Relaxed structures from a DFT study of randomly placed Si vacancies in CoSi (P213); 3.1 per 100 lattice sites, or 6% of the Si sites, begun with parallel moments

They can include metastable forms, forms that only their symmetry keeps from distorting, and reference structures, such as a clean host or a free molecule. Many lattices were held, and may come from another functional. Learned potentials proposed many of the starting structures, and made any amorphous part.

A periodic cell (96 Co and 90 Si atoms, net moment 6.7 μB), relaxed in PBEsol with the lattice free:
186
Lattice="-0.0019 -8.7396 -8.7456 0.0018 -8.7362 8.7423 -13.1081 0 -0.0027" pbc="T T T"
Co -3.854 -8.114 -8.015
Si -10.244 -8.042 -7.253
Si -1.584 -7.976 -7.253
Co -9.332 -10.27 -7.208
Co -0.652 -10.284 -7.19
Co -4.944 -10.326 -7.138
Co -11.538 -9.359 -5.969
Si -3.668 -11.619 -5.859
Co -7.18 -9.365 -5.935
Co -2.788 -9.373 -5.924
Si -12.434 -7.253 -5.865
Si -8.004 -7.271 -5.924
Si -3.668 -7.196 -5.869
Si -12.392 -11.546 -5.823
Si -5.069 -9.358 -5.13
Si -9.421 -5.068 -5.067
Co -10.272 -11.557 -5.034
Co -5.92 -11.552 -5.009
Co -1.544 -11.56 -5.002
Si -9.466 -9.451 -5.028
Si -0.617 -9.451 -5.019
Co -10.287 -7.192 -5.025
Co -5.924 -7.177 -4.979
Co -1.565 -7.181 -5.023
Si -4.952 -5.11 -5.043
Si -0.804 -5.045 -5.049
Co -12.49 -12.498 -3.759
Co -8.1 -12.471 -3.752
Co -8.099 -8.111 -3.761
Co -3.735 -8.124 -3.779
Co -3.75 -12.484 -3.74
Si -7.22 -10.228 -3.703
Si -2.867 -10.237 -3.687
Co -12.486 -8.067 -3.744
Si -11.624 -5.87 -3.709
Si -7.241 -5.868 -3.688
Co -8.109 -3.742 -3.746
Si -5.862 -12.427 -2.868
Si -1.489 -12.412 -2.859
Si -10.292 -12.347 -2.914
Si -10.282 -8.137 -2.925
Si -5.848 -8.049 -2.874
Si -1.539 -7.997 -2.914
Si -10.242 -3.696 -2.886
Si -5.849 -3.676 -2.87
Si -1.551 -3.749 -2.901
Co -9.377 -14.651 -2.815
Co -0.651 -14.636 -2.761
Co -9.318 -10.309 -2.818
Co -4.991 -10.289 -2.825
Co -0.678 -10.269 -2.82
Co -9.387 -5.954 -2.835
Co -5.017 -5.909 -2.834
Co -0.618 -5.925 -2.822
Co -11.551 -13.715 -1.559
Co -2.837 -13.743 -1.588
Si -12.415 -11.572 -1.561
Co -7.171 -9.369 -1.555
Co -2.817 -9.359 -1.561
Si -3.642 -7.187 -1.575
Co -11.564 -4.997 -1.559
Co -7.197 -5 -1.556
Si -8.04 -15.972 -1.501
Si -12.443 -15.949 -1.489
Co -7.154 -13.755 -1.548
Si -8.037 -11.624 -1.497
Si -3.686 -11.619 -1.49
Co -11.558 -9.378 -1.532
Si -12.422 -7.26 -1.523
Si -8.063 -7.251 -1.511
Co -2.85 -4.967 -1.523
Si -12.44 -2.873 -1.506
Si -8.035 -2.842 -1.485
Si -3.733 -2.805 -1.465
Si -3.721 -15.987 -1.376
Si -9.413 -13.786 -0.693
Si -5.004 -13.848 -0.66
Co -1.572 -11.548 -0.672
Si -9.429 -9.425 -0.7
Si -5.031 -9.418 -0.693
Si -0.68 -9.426 -0.706
Si -9.426 -5.059 -0.696
Si -5.057 -5.051 -0.701
Si -0.704 -5.046 -0.695
Si -9.426 -0.691 -0.694
Si -0.707 -0.679 -0.681
Co -5.914 -15.963 -0.589
Co -10.303 -15.907 -0.642
Co -1.572 -15.912 -0.615
Co -10.282 -11.559 -0.647
Co -5.899 -11.563 -0.628
Co -10.295 -7.191 -0.637
Co -5.92 -7.186 -0.644
Co -1.55 -7.174 -0.643
Co -10.293 -2.819 -0.64
Co -5.922 -2.83 -0.629
Co -1.567 -2.814 -0.628
Si -0.888 -13.742 -0.477
Co -12.506 -16.834 0.617
Co -8.147 -16.834 0.613
Co -12.453 -12.462 0.588
Co -8.074 -12.505 0.641
Co -3.698 -12.542 0.646
Co -12.469 -8.096 0.627
Co -8.099 -8.113 0.633
Co -3.717 -8.11 0.613
Co -12.482 -3.723 0.637
Co -8.101 -3.738 0.618
Co -3.746 -3.73 0.636
Si -2.925 -1.456 0.641
Si -7.001 -1.274 0.638
Si -7.193 -14.675 0.721
Si -11.634 -14.584 0.665
Si -2.825 -10.305 0.72
Si -11.628 -10.247 0.674
Si -7.23 -10.249 0.681
Si -11.611 -5.859 0.68
Si -7.238 -5.869 0.683
Si -2.871 -5.863 0.681
Si -11.616 -1.496 0.679
Co -9.367 -14.655 1.549
Co -4.964 -14.669 1.516
Si -10.238 -12.429 1.487
Si -5.829 -12.437 1.503
Co -9.365 -10.301 1.545
Co -4.985 -10.297 1.542
Co -0.641 -10.257 1.538
Si -10.238 -8.059 1.496
Si -5.856 -8.059 1.496
Si -1.498 -8.054 1.49
Si -10.228 -3.667 1.498
Si -5.883 -3.667 1.487
Si -1.503 -3.672 1.507
Co -0.6 -14.685 1.605
Co -9.373 -5.92 1.554
Co -5.004 -5.926 1.552
Co -0.633 -5.912 1.553
Co -2.817 -13.767 2.625
Co -7.129 -13.755 2.824
Co -11.568 -13.74 2.802
Si -12.524 -11.672 2.806
Si -3.63 -11.649 2.831
Co -11.566 -9.377 2.81
Co -7.179 -9.382 2.817
Co -2.811 -9.373 2.817
Co -11.555 -4.987 2.822
Co -7.183 -5.006 2.826
Co -2.817 -5.011 2.829
Si -8.033 -2.851 2.84
Si -8.043 -11.621 2.868
Si -12.424 -7.238 2.871
Si -8.047 -7.243 2.875
Si -3.682 -7.246 2.872
Co -10.32 -11.572 3.716
Co -5.899 -11.559 3.734
Co -1.584 -11.564 3.748
Si -9.431 -9.436 3.679
Si -5.038 -9.436 3.685
Si -0.686 -9.438 3.68
Co -10.293 -7.184 3.736
Co -1.545 -7.186 3.745
Si -5.054 -5.067 3.685
Si -0.686 -5.059 3.691
Si -9.423 -5.045 3.688
Co -5.91 -7.209 3.764
Co -12.488 -12.478 4.99
Co -3.728 -12.465 4.994
Si -11.629 -10.245 5.037
Co -12.492 -8.097 5.014
Co -8.116 -8.11 5.002
Co -3.729 -8.11 5.02
Si -7.225 -10.236 5.067
Si -2.879 -10.243 5.072
Si -11.615 -5.865 5.069
Si -7.235 -5.884 5.066
Si -2.871 -5.886 5.07
Co -9.378 -10.296 5.907
Co -5.004 -10.281 5.895
Co -0.648 -10.311 5.922
Si -10.246 -8.049 5.872
Si -1.508 -8.039 5.894
Co -5 -5.938 5.933
Si -5.814 -8.099 5.959
Co -11.571 -9.365 7.187
Co -7.227 -9.353 7.183
Co -2.82 -9.332 7.206

A periodic cell (96 Co and 90 Si atoms, net moment 9.2 μB), relaxed in PBEsol with the lattice free:
186
Lattice="4.3663 -8.7396 4.3635 13.1161 4.3804 0.004 0.0037 4.3815 13.1101" pbc="T T T"
Co 4.993 0.628 0.633
Si 10.237 2.879 0.691
Si 2.858 0.698 1.509
Si 11.624 0.713 1.488
Co 8.103 2.813 1.534
Co 3.73 -1.532 1.575
Si 7.27 0.644 1.561
Co 12.473 2.859 1.586
Co 1.536 -0.6 2.834
Co 5.909 -0.641 2.835
Co 10.331 -0.602 2.798
Co 14.661 -0.608 2.812
Co 10.297 3.755 2.809
Si 5.075 -2.839 2.887
Si 9.388 -2.788 2.907
Si 5.05 1.487 2.89
Si 9.378 1.455 2.896
Si 13.8 1.542 2.875
Si 8.007 3.66 3.631
Si 3.674 -5.056 3.68
Si 8.022 -5.014 3.74
Co 2.811 -2.792 3.737
Co 7.222 -2.827 3.735
Co 11.557 -2.801 3.72
Co 15.922 -2.801 3.737
Si 12.429 -0.672 3.674
Co 2.824 1.56 3.717
Co 7.172 1.58 3.745
Co 11.553 1.565 3.734
Si 3.663 -0.64 3.753
Si 12.39 3.741 3.765
Co 4.982 -8.072 5.009
Si 10.224 -5.863 5.041
Co 4.965 -3.757 4.977
Co 9.383 -3.718 5.003
Co 13.731 -3.716 4.999
Si 5.952 -1.519 5.046
Si 10.176 -1.46 4.999
Co 0.605 0.646 5.03
Co 5.04 0.627 5.001
Co 9.397 0.661 5.005
Co 13.749 0.653 4.981
Si 5.913 -5.806 5.096
Si 14.601 -1.485 5.051
Si 1.543 -1.419 5.078
Si 5.845 2.872 5.054
Si 10.284 2.931 5.07
Si 7.275 0.642 5.796
Co 3.726 -5.917 5.945
Co 8.112 -5.942 5.94
Si 2.87 -3.667 5.864
Si 11.597 -3.656 5.855
Si 15.968 -3.651 5.891
Co 3.778 -1.573 5.931
Co 8.111 -1.539 5.902
Co 12.467 -1.537 5.909
Si 11.615 0.69 5.865
Co 8.112 2.815 5.914
Co 12.505 2.782 5.924
Co 3.733 2.864 5.911
Co 10.286 3.825 7.14
Co 5.905 -5.007 7.201
Co 10.268 -4.992 7.15
Si 5.125 -2.901 7.171
Si 9.353 -2.89 7.189
Co 1.55 -0.617 7.171
Co 5.937 -0.621 7.173
Co 10.311 -0.623 7.178
Co 14.683 -0.608 7.151
Si 0.745 1.513 7.217
Si 4.99 1.481 7.183
Si 9.438 1.528 7.221
Si 13.813 1.515 7.245
Co 5.912 3.762 7.175
Si 5.029 -7.218 7.29
Si 13.815 -2.806 7.281
Si 12.397 3.778 7.944
Si 8.013 -5.007 8.003
Si 8.064 -0.672 8.028
Si 3.663 -0.616 7.977
Si 8.088 3.773 8.008
Si 3.624 -5.083 8.112
Co 2.829 -2.793 8.084
Co 7.166 -2.797 8.135
Co 11.523 -2.799 8.089
Si 12.499 -0.706 8.083
Co 2.808 1.565 8.112
Co 7.176 1.585 8.066
Co 11.563 1.59 8.094
Si 3.631 3.658 8.096
Co 11.592 5.969 8.117
Co 15.893 -2.793 8.187
Co 13.626 -3.827 9.253
Co 13.738 4.997 9.331
Co 5.003 -3.752 9.352
Co 9.377 -3.731 9.362
Si 5.844 -1.486 9.405
Si 10.258 -1.491 9.416
Co 4.994 0.654 9.356
Co 9.393 0.653 9.353
Co 13.776 0.672 9.365
Si 5.882 2.891 9.399
Si 10.255 2.927 9.384
Si 14.613 2.896 9.401
Co 9.383 5.032 9.386
Si 5.902 -5.931 9.454
Si 7.253 -3.671 10.233
Si 7.247 0.706 10.205
Si 11.658 0.681 10.223
Si 15.973 0.672 10.218
Si 2.818 0.757 10.193
Si 7.251 5.07 10.232
Si 11.62 5.082 10.219
Si 11.654 -3.641 10.275
Co 12.554 -1.568 10.27
Co 3.731 -1.547 10.27
Co 8.117 -1.53 10.276
Co 16.883 -1.52 10.332
Co 3.778 2.818 10.296
Co 8.121 2.836 10.273
Co 12.487 2.843 10.276
Co 12.456 7.208 10.297
Si 14.878 -2.59 10.49
Co 5.951 -4.967 11.523
Co 5.922 -0.613 11.531
Co 10.319 -0.626 11.535
Co 10.303 3.749 11.544
Co 14.665 3.769 11.535
Si 13.841 5.947 11.533
Si 5.042 -2.866 11.605
Si 9.407 -2.864 11.606
Co 14.744 -0.606 11.582
Si 5.06 1.513 11.604
Si 9.444 1.512 11.588
Si 13.811 1.497 11.586
Co 1.545 3.763 11.608
Co 5.926 3.76 11.553
Si 9.427 5.885 11.606
Si 12.506 -0.75 12.37
Si 3.683 -0.658 12.393
Si 8.055 -0.67 12.417
Si 3.677 3.705 12.419
Si 8.062 3.695 12.417
Si 12.44 3.719 12.402
Si 12.435 8.085 12.418
Co 7.181 -2.794 12.468
Co 11.504 -2.786 12.486
Si 16.913 -0.704 12.49
Co 2.826 1.579 12.467
Co 7.191 1.561 12.462
Co 11.577 1.566 12.459
Co 15.932 1.592 12.486
Co 7.186 5.924 12.497
Co 11.558 5.956 12.471
Co 5.008 -3.667 13.749
Co 9.354 -3.73 13.743
Co 13.75 0.648 13.727
Co 4.999 0.653 13.736
Co 9.37 0.656 13.729
Co 9.386 5.014 13.74
Co 13.755 5.056 13.717
Si 5.864 -1.478 13.79
Si 10.221 -1.475 13.8
Si 14.594 -1.513 13.753
Si 1.495 2.907 13.799
Si 5.877 2.888 13.812
Si 10.245 2.887 13.79
Si 14.613 2.912 13.778
Si 7.187 -3.738 14.571
Si 2.869 0.717 14.604
Si 7.246 0.717 14.616
Si 11.609 0.701 14.585
Si 15.999 0.691 14.596
Co 8.106 2.837 14.626
Co 12.491 2.838 14.64
Co 3.726 -1.528 14.656
Co 8.083 -1.541 14.675
Co 12.467 -1.539 14.65
Co 5.916 -0.595 15.929
Co 10.282 -0.587 15.925
Co 14.657 -0.617 15.915
Si 5.054 -2.853 15.979
Si 9.411 -2.846 15.979
Si 13.801 1.52 15.966
Si 12.416 -0.667 16.787
Co 7.177 -2.792 16.854

A periodic cell (96 Co and 90 Si atoms, net moment 6.5 μB), relaxed in PBEsol with the lattice free:
186
Lattice="-0.0003 -8.736 -8.7418 -0.0007 -8.7364 8.7424 -13.1079 -4.3689 0.0004" pbc="T T T"
Co -12.438 -12.462 -8.104
Si -2.841 -10.185 -8.016
Si -10.212 -12.469 -7.165
Co -9.359 -10.33 -7.163
Co -0.628 -10.328 -7.176
Co -5.001 -10.238 -7.161
Co -11.602 -13.743 -5.927
Co -7.155 -13.722 -5.925
Si -8.062 -11.68 -5.867
Si -12.487 -11.635 -5.923
Si -3.758 -11.626 -5.918
Co -7.197 -9.383 -5.916
Co -2.822 -9.367 -5.917
Si -3.643 -7.27 -5.91
Si -5.084 -13.733 -5.114
Si -9.456 -9.375 -5.122
Si -0.719 -9.365 -5.125
Co -10.324 -11.51 -5.011
Co -5.953 -11.524 -4.97
Co -1.578 -11.548 -5.029
Si -5.092 -9.381 -5
Co -5.943 -7.2 -5.048
Co -1.579 -7.159 -4.974
Co -12.482 -16.848 -3.754
Co -12.474 -12.462 -3.756
Co -3.751 -12.458 -3.754
Co -8.14 -8.122 -3.752
Co -3.703 -8.116 -3.754
Si -11.536 -14.566 -3.747
Si -7.294 -14.561 -3.749
Si -2.881 -14.593 -3.698
Co -8.09 -12.448 -3.741
Si -11.615 -10.228 -3.698
Si -2.878 -10.234 -3.704
Co -12.477 -8.097 -3.741
Si -7.192 -10.165 -3.641
Si -2.909 -5.896 -3.644
Si -10.201 -12.468 -2.955
Si -10.238 -16.777 -2.879
Si -5.869 -12.387 -2.865
Si -1.506 -12.398 -2.881
Co -0.593 -10.288 -2.85
Si -10.238 -8.054 -2.864
Si -1.496 -8.051 -2.878
Si -1.501 -3.673 -2.866
Co -9.343 -14.66 -2.791
Co -5.006 -14.644 -2.834
Co -0.635 -14.644 -2.822
Co -9.365 -10.292 -2.842
Co -4.986 -10.247 -2.789
Co -5.02 -5.899 -2.771
Co -0.63 -5.917 -2.812
Co -7.174 -18.105 -1.552
Co -11.541 -13.734 -1.575
Co -7.194 -13.736 -1.568
Co -2.827 -13.705 -1.567
Co -11.558 -9.374 -1.551
Co -2.772 -9.381 -1.582
Co -7.187 -4.99 -1.554
Co -2.821 -4.984 -1.558
Co -11.553 -18.1 -1.548
Si -12.407 -15.969 -1.513
Si -8.063 -15.99 -1.471
Si -3.683 -15.96 -1.496
Si -12.417 -11.615 -1.506
Si -8.038 -11.593 -1.509
Si -3.724 -11.545 -1.462
Co -7.205 -9.373 -1.534
Si -3.91 -7.447 -1.538
Si -7.981 -7.264 -1.548
Si -12.427 -7.226 -1.488
Si -3.695 -2.859 -1.466
Si -5.065 -18.179 -0.662
Co -10.292 -15.932 -0.67
Co -1.556 -15.913 -0.67
Si -9.427 -13.8 -0.678
Si -5.05 -13.79 -0.69
Si -0.699 -13.801 -0.682
Co -10.281 -11.557 -0.651
Si -9.407 -9.424 -0.699
Si -0.661 -9.43 -0.695
Co -1.598 -7.205 -0.658
Si -9.415 -5.073 -0.677
Si -0.7 -5.07 -0.684
Co -10.288 -20.29 -0.598
Si -9.45 -18.123 -0.599
Co -5.924 -15.909 -0.64
Co -5.92 -11.579 -0.645
Co -1.55 -11.541 -0.638
Co -10.292 -7.185 -0.633
Co -5.969 -7.131 -0.566
Si -5.081 -5.017 -0.616
Co -5.921 -2.821 -0.647
Co -1.552 -2.807 -0.628
Co -12.501 -16.856 0.611
Co -8.049 -16.881 0.648
Co -3.766 -16.854 0.622
Co -12.452 -12.498 0.631
Co -8.08 -12.474 0.622
Co -3.732 -12.5 0.643
Si -7.158 -10.189 0.646
Si -2.932 -10.221 0.632
Co -12.475 -8.119 0.624
Co -8.099 -8.091 0.608
Co -3.746 -8.116 0.621
Si -2.898 -5.877 0.648
Co -8.131 -3.762 0.631
Co -3.697 -3.723 0.638
Si -7.2 -19.057 0.748
Si -11.575 -18.933 0.726
Si -11.557 -14.678 0.721
Si -2.826 -14.676 0.73
Si -7.258 -14.627 0.694
Si -11.594 -10.246 0.68
Si -11.608 -5.855 0.701
Si -7.198 -5.806 0.739
Si -5.871 -16.79 1.507
Co -9.369 -14.616 1.549
Si -10.219 -12.419 1.496
Si -5.859 -12.42 1.496
Si -1.505 -12.412 1.501
Co -9.337 -10.28 1.537
Co -0.634 -10.295 1.543
Si -5.855 -8.101 1.455
Si -1.504 -8.067 1.472
Si -10.226 -8.039 1.504
Co -9.364 -5.921 1.521
Co -0.632 -5.94 1.537
Si -1.506 -3.696 1.49
Co -5.001 -14.661 1.558
Co -0.63 -14.61 1.55
Co -4.983 -10.301 1.593
Co -4.981 -5.96 1.574
Co -11.567 -18.099 2.816
Si -12.364 -15.998 2.817
Si -8.122 -16.014 2.828
Co -11.545 -13.74 2.826
Co -7.175 -13.739 2.812
Co -2.814 -13.742 2.832
Co -11.557 -9.38 2.811
Co -2.819 -9.374 2.806
Co -7.2 -9.347 2.828
Co -2.829 -5.012 2.799
Si -12.416 -11.613 2.867
Si -8.041 -11.604 2.867
Si -3.682 -11.617 2.882
Si -12.404 -7.234 2.874
Si -8.085 -7.159 2.901
Si -3.682 -7.248 2.866
Si -9.404 -13.801 3.681
Si -5.053 -13.836 3.712
Si -0.684 -13.787 3.677
Co -10.276 -11.551 3.743
Co -1.547 -11.537 3.742
Si -9.421 -9.417 3.684
Si -5.066 -9.416 3.689
Si -0.673 -9.426 3.681
Co -10.282 -7.222 3.729
Co -5.925 -7.173 3.725
Co -1.552 -7.193 3.73
Si -0.693 -5.057 3.672
Co -10.313 -15.897 3.783
Co -5.926 -11.56 3.752
Co -12.473 -12.464 5.012
Co -8.098 -12.495 5.013
Co -3.74 -12.478 5.017
Co -8.105 -8.098 5.01
Co -3.742 -8.097 5.002
Si -7.198 -14.679 5.082
Si -11.62 -14.595 5.071
Si -11.603 -10.237 5.062
Si -7.246 -10.24 5.067
Si -2.87 -10.231 5.066
Co -9.356 -14.66 5.934
Si -10.228 -12.413 5.886
Si -5.866 -12.42 5.886
Co -5.004 -10.279 5.929
Si -5.88 -8.03 5.867
Si -1.501 -8.042 5.876
Co -9.373 -10.281 5.958
Co -0.639 -10.268 5.955
Co -11.548 -13.728 7.201
Co -2.828 -9.357 7.197
Si -12.427 -11.596 7.274
Si -8.051 -11.594 7.271
Si -0.729 -9.364 8.143

A periodic cell (96 Co and 90 Si atoms, net moment 1.6 μB), relaxed in PBEsol with the lattice free:
186
Lattice="-0.0003 -8.736 -8.7418 -0.0007 -8.7364 8.7424 -13.1079 -4.3689 0.0004" pbc="T T T"
Co -12.438 -12.462 -8.104
Si -2.841 -10.185 -8.016
Si -10.212 -12.469 -7.165
Co -9.359 -10.33 -7.163
Co -0.628 -10.328 -7.176
Co -5.001 -10.238 -7.161
Co -11.602 -13.743 -5.927
Co -7.155 -13.722 -5.925
Si -8.062 -11.68 -5.867
Si -12.487 -11.635 -5.923
Si -3.758 -11.626 -5.918
Co -7.197 -9.383 -5.916
Co -2.822 -9.367 -5.917
Si -3.643 -7.27 -5.91
Si -5.084 -13.733 -5.114
Si -9.456 -9.375 -5.122
Si -0.719 -9.365 -5.125
Co -10.324 -11.51 -5.011
Co -5.953 -11.524 -4.97
Co -1.578 -11.548 -5.029
Si -5.092 -9.381 -5
Co -5.943 -7.2 -5.048
Co -1.579 -7.159 -4.974
Co -12.482 -16.848 -3.754
Co -12.474 -12.462 -3.756
Co -3.751 -12.458 -3.754
Co -8.14 -8.122 -3.752
Co -3.703 -8.116 -3.754
Si -11.536 -14.566 -3.747
Si -7.294 -14.561 -3.749
Si -2.881 -14.593 -3.698
Co -8.09 -12.448 -3.741
Si -11.615 -10.228 -3.698
Si -2.878 -10.234 -3.704
Co -12.477 -8.097 -3.741
Si -7.192 -10.165 -3.641
Si -2.909 -5.896 -3.644
Si -10.201 -12.468 -2.955
Si -10.238 -16.777 -2.879
Si -5.869 -12.387 -2.865
Si -1.506 -12.398 -2.881
Co -0.593 -10.288 -2.85
Si -10.238 -8.054 -2.864
Si -1.496 -8.051 -2.878
Si -1.501 -3.673 -2.866
Co -9.343 -14.66 -2.791
Co -5.006 -14.644 -2.834
Co -0.635 -14.644 -2.822
Co -9.365 -10.292 -2.842
Co -4.986 -10.247 -2.789
Co -5.02 -5.899 -2.771
Co -0.63 -5.917 -2.812
Co -7.174 -18.105 -1.552
Co -11.541 -13.734 -1.575
Co -7.194 -13.736 -1.568
Co -2.827 -13.705 -1.567
Co -11.558 -9.374 -1.551
Co -2.772 -9.381 -1.582
Co -7.187 -4.99 -1.554
Co -2.821 -4.984 -1.558
Co -11.553 -18.1 -1.548
Si -12.407 -15.969 -1.513
Si -8.063 -15.99 -1.471
Si -3.683 -15.96 -1.496
Si -12.417 -11.615 -1.506
Si -8.038 -11.593 -1.509
Si -3.724 -11.545 -1.462
Co -7.205 -9.373 -1.534
Si -3.91 -7.447 -1.538
Si -7.981 -7.264 -1.548
Si -12.427 -7.226 -1.488
Si -3.695 -2.859 -1.466
Si -5.065 -18.179 -0.662
Co -10.292 -15.932 -0.67
Co -1.556 -15.913 -0.67
Si -9.427 -13.8 -0.678
Si -5.05 -13.79 -0.69
Si -0.699 -13.801 -0.682
Co -10.281 -11.557 -0.651
Si -9.407 -9.424 -0.699
Si -0.661 -9.43 -0.695
Co -1.598 -7.205 -0.658
Si -9.415 -5.073 -0.677
Si -0.7 -5.07 -0.684
Co -10.288 -20.29 -0.598
Si -9.45 -18.123 -0.599
Co -5.924 -15.909 -0.64
Co -5.92 -11.579 -0.645
Co -1.55 -11.541 -0.638
Co -10.292 -7.185 -0.633
Co -5.969 -7.131 -0.566
Si -5.081 -5.017 -0.616
Co -5.921 -2.821 -0.647
Co -1.552 -2.807 -0.628
Co -12.501 -16.856 0.611
Co -8.049 -16.881 0.648
Co -3.766 -16.854 0.622
Co -12.452 -12.498 0.631
Co -8.08 -12.474 0.622
Co -3.732 -12.5 0.643
Si -7.158 -10.189 0.646
Si -2.932 -10.221 0.632
Co -12.475 -8.119 0.624
Co -8.099 -8.091 0.608
Co -3.746 -8.116 0.621
Si -2.898 -5.877 0.648
Co -8.131 -3.762 0.631
Co -3.697 -3.723 0.638
Si -7.2 -19.057 0.748
Si -11.575 -18.933 0.726
Si -11.557 -14.678 0.721
Si -2.826 -14.676 0.73
Si -7.258 -14.627 0.694
Si -11.594 -10.246 0.68
Si -11.608 -5.855 0.701
Si -7.198 -5.806 0.739
Si -5.871 -16.79 1.507
Co -9.369 -14.616 1.549
Si -10.219 -12.419 1.496
Si -5.859 -12.42 1.496
Si -1.505 -12.412 1.501
Co -9.337 -10.28 1.537
Co -0.634 -10.295 1.543
Si -5.855 -8.101 1.455
Si -1.504 -8.067 1.472
Si -10.226 -8.039 1.504
Co -9.364 -5.921 1.521
Co -0.632 -5.94 1.537
Si -1.506 -3.696 1.49
Co -5.001 -14.661 1.558
Co -0.63 -14.61 1.55
Co -4.983 -10.301 1.593
Co -4.981 -5.96 1.574
Co -11.567 -18.099 2.816
Si -12.364 -15.998 2.817
Si -8.122 -16.014 2.828
Co -11.545 -13.74 2.826
Co -7.175 -13.739 2.812
Co -2.814 -13.742 2.832
Co -11.557 -9.38 2.811
Co -2.819 -9.374 2.806
Co -7.2 -9.347 2.828
Co -2.829 -5.012 2.799
Si -12.416 -11.613 2.867
Si -8.041 -11.604 2.867
Si -3.682 -11.617 2.882
Si -12.404 -7.234 2.874
Si -8.085 -7.159 2.901
Si -3.682 -7.248 2.866
Si -9.404 -13.801 3.681
Si -5.053 -13.836 3.712
Si -0.684 -13.787 3.677
Co -10.276 -11.551 3.743
Co -1.547 -11.537 3.742
Si -9.421 -9.417 3.684
Si -5.066 -9.416 3.689
Si -0.673 -9.426 3.681
Co -10.282 -7.222 3.729
Co -5.925 -7.173 3.725
Co -1.552 -7.193 3.73
Si -0.693 -5.057 3.672
Co -10.313 -15.897 3.783
Co -5.926 -11.56 3.752
Co -12.473 -12.464 5.012
Co -8.098 -12.495 5.013
Co -3.74 -12.478 5.017
Co -8.105 -8.098 5.01
Co -3.742 -8.097 5.002
Si -7.198 -14.679 5.082
Si -11.62 -14.595 5.071
Si -11.603 -10.237 5.062
Si -7.246 -10.24 5.067
Si -2.87 -10.231 5.066
Co -9.356 -14.66 5.934
Si -10.228 -12.413 5.886
Si -5.866 -12.42 5.886
Co -5.004 -10.279 5.929
Si -5.88 -8.03 5.867
Si -1.501 -8.042 5.876
Co -9.373 -10.281 5.958
Co -0.639 -10.268 5.955
Co -11.548 -13.728 7.201
Co -2.828 -9.357 7.197
Si -12.427 -11.596 7.274
Si -8.051 -11.594 7.271
Si -0.729 -9.364 8.143
